Relaxed crystal structures

Co3Cr4(PO4)6 (P-1), relaxed in r2SCAN+U:
{"group": "P-1", "cell": {"a": 6.296, "b": 7.875, "c": 9.274, "alpha": 105.27, "beta": 108.17, "gamma": 101.89}, "sites": [["Co", "1a", 0, 0, 0], ["Co", "2i", 0.2982, 0.814, 0.2956], ["Cr", "2i", 0.05, 0.7155, 0.5233], ["Cr", "2i", 0.3807, 0.4586, 0.1086], ["P", "2i", 0.0953, 0.5963, 0.8337], ["P", "2i", 0.22, 0.1462, 0.7655], ["P", "2i", 0.3905, 0.2352, 0.3665], ["O", "2i", 0.0083, 0.1847, 0.6544], ["O", "2i", 0.0714, 0.548, 0.6543], ["O", "2i", 0.1212, 0.7925, 0.9171], ["O", "2i", 0.1204, 0.5351, 0.16], ["O", "2i", 0.2076, 0.9467, 0.7028], ["O", "2i", 0.2205, 0.2003, 0.9399], ["O", "2i", 0.2474, 0.2875, 0.4652], ["O", "2i", 0.2657, 0.0374, 0.2373], ["O", "2i", 0.3159, 0.5428, 0.9185], ["O", "2i", 0.3709, 0.7595, 0.5087], ["O", "2i", 0.4459, 0.3699, 0.283], ["O", "2i", 0.4517, 0.2679, 0.7693]]}

Mg2CoTa2O8 (C2/c), relaxed in r2SCAN+U:
{"group": "C2/c", "cell": {"a": 8.918, "b": 8.425, "c": 9.471, "beta": 115.62}, "sites": [["Mg", "8f", 0.6575, 0.0262, -0.0051], ["Co", "4e", 0, 0.7579, 0.25], ["Ta", "8f", 0.0816, 0.1436, 0.1275], ["O", "8f", 0.0383, 0.9003, 0.1049], ["O", "8f", 0.8512, 0.1405, 0.1449], ["O", "8f", 0.0567, 0.3634, 0.0843], ["O", "8f", 0.3019, 0.119, 0.1477]]}
